Relaxed structures: Pnma GdGaO3(100) on F-43m InP(110)

2 cells of GdGaO3(100) on 3 of InP(110), with [010] along [1-1-2]; the film is strained by −3.5% and −4.9% in the plane and +4.3% along its normal. The learned potential PET-MAD placed the film on the substrate, for up to three pairs of terminations. DFT then relaxed up to 6 Å on each side of the interface, with the rest of the substrate held and the rest of the film rigid, and the same atoms of each slab alone.

The strained slab of Pnma GdGaO3(100) alone (28 Ga, 28 Gd and 84 O atoms), relaxed in r2SCAN+rVV10:
140
Lattice="4.162 5.886 0 -8.3241 5.886 0 0 0 33.6" pbc="T T F"
O 1.637 3.261 7.247
O 3.56 5.982 7.247
O -2.525 6.205 7.247
O -0.602 8.925 7.247
Gd -2.891 4.089 7.67
Gd -7.053 7.032 7.67
O -0.907 2.686 7.794
O -5.069 5.629 7.794
O 0.768 5.916 7.807
O -3.394 8.859 7.808
Ga 0.289 4.151 8.194
Ga 2.272 6.956 8.195
Ga -3.873 7.094 8.194
Ga -1.89 9.899 8.195
Gd -0.934 7.12 8.511
Gd -5.096 10.062 8.511
O -2.997 2.388 9.304
O -1.323 4.755 9.304
O -7.158 5.331 9.304
O -5.485 7.698 9.304
O 1.091 3.863 9.936
O 2.812 6.296 9.936
O -3.071 6.806 9.936
O -1.35 9.239 9.936
Gd -1.029 2.772 10.559
Gd -5.191 5.715 10.559
O -0.493 6.806 10.829
O -4.655 9.749 10.829
Ga -1.932 5.621 11.015
Ga -6.094 8.564 11.015
Ga 0.146 8.558 11.017
Ga -4.016 11.502 11.017
O 0.755 1.51 11.184
O -3.407 4.453 11.184
Gd 1.27 5.561 11.499
Gd -2.892 8.505 11.499
O -2.511 2.067 12.156
O -0.86 4.41 12.158
O -6.673 5.01 12.156
O -5.022 7.353 12.158
O 1.637 3.54 12.797
O 3.303 5.875 12.794
O -2.525 6.483 12.797
O -0.859 8.818 12.794
Gd -2.899 4.095 13.455
Gd -7.061 7.038 13.455
O 0.726 5.953 13.723
O -3.436 8.896 13.723
Ga 0.129 4.16 13.913
Ga -4.033 7.104 13.913
Ga 2.209 7.103 13.913
Ga -1.952 10.046 13.913
O -0.47 2.368 14.103
O -4.632 5.311 14.103
Gd -1.005 7.17 14.369
Gd -5.167 10.113 14.369
O -3.047 2.448 15.03
O -1.379 4.78 15.029
O -7.209 5.391 15.03
O -5.541 7.724 15.029
O 1.116 3.92 15.678
O 2.781 6.251 15.68
O -3.046 6.863 15.678
O -1.381 9.194 15.68
Gd -1.007 2.756 16.341
Gd -5.169 5.699 16.341
O -0.47 6.783 16.607
O -4.632 9.726 16.607
Ga -1.954 5.633 16.795
Ga -6.116 8.576 16.795
Ga 0.128 8.576 16.794
Ga -4.034 11.519 16.794
O 0.725 1.54 16.987
O -3.437 4.483 16.987
Gd 1.262 5.566 17.253
Gd -2.9 8.509 17.253
O -2.526 2.071 17.913
O -0.858 4.404 17.914
O -6.688 5.014 17.913
O -5.02 7.346 17.914
O 1.637 3.54 18.564
O 3.303 5.875 18.562
O -2.525 6.483 18.564
O -0.859 8.818 18.562
Gd -2.899 4.095 19.223
Gd -7.061 7.038 19.223
O 0.726 5.953 19.491
O -3.436 8.896 19.491
Ga 0.129 4.16 19.681
Ga -4.033 7.104 19.681
Ga 2.209 7.103 19.681
Ga -1.952 10.046 19.681
O -0.47 2.368 19.871
O -4.632 5.311 19.871
Gd -1.005 7.17 20.136
Gd -5.167 10.113 20.136
O -3.047 2.448 20.798
O -1.379 4.78 20.797
O -7.209 5.391 20.798
O -5.541 7.724 20.797
O 1.132 3.922 21.421
O 2.763 6.238 21.423
O -3.03 6.865 21.421
O -1.399 9.181 21.423
Gd -1.005 2.754 22.069
Gd -5.167 5.697 22.069
O -0.475 6.797 22.38
O -4.638 9.74 22.38
Ga -1.973 5.638 22.558
Ga -6.135 8.581 22.558
Ga 0.117 8.596 22.556
Ga -4.045 11.539 22.556
O 0.715 1.541 22.771
O -3.447 4.484 22.771
Gd 1.285 5.549 23.02
Gd -2.877 8.492 23.02
O -2.524 2.048 23.597
O -0.846 4.421 23.598
O -6.686 4.991 23.597
O -5.008 7.364 23.598
O 1.605 3.572 24.27
O 3.257 5.91 24.269
O -2.557 6.515 24.27
O -0.905 8.853 24.269
Gd -2.981 4.155 25.065
Gd -7.143 7.098 25.065
Ga -0.05 4.151 25.334
Ga -4.212 7.094 25.334
Ga 2.161 7.278 25.332
Ga -2.001 10.221 25.332
O 1.013 5.744 25.541
O -3.149 8.687 25.541
O -0.483 2.388 25.77
O -4.645 5.331 25.77
Gd -0.915 7.11 25.794
Gd -5.077 10.053 25.794
O -3.289 2.365 26.299
O -1.399 5.043 26.302
O -7.451 5.308 26.299
O -5.56 7.986 26.302
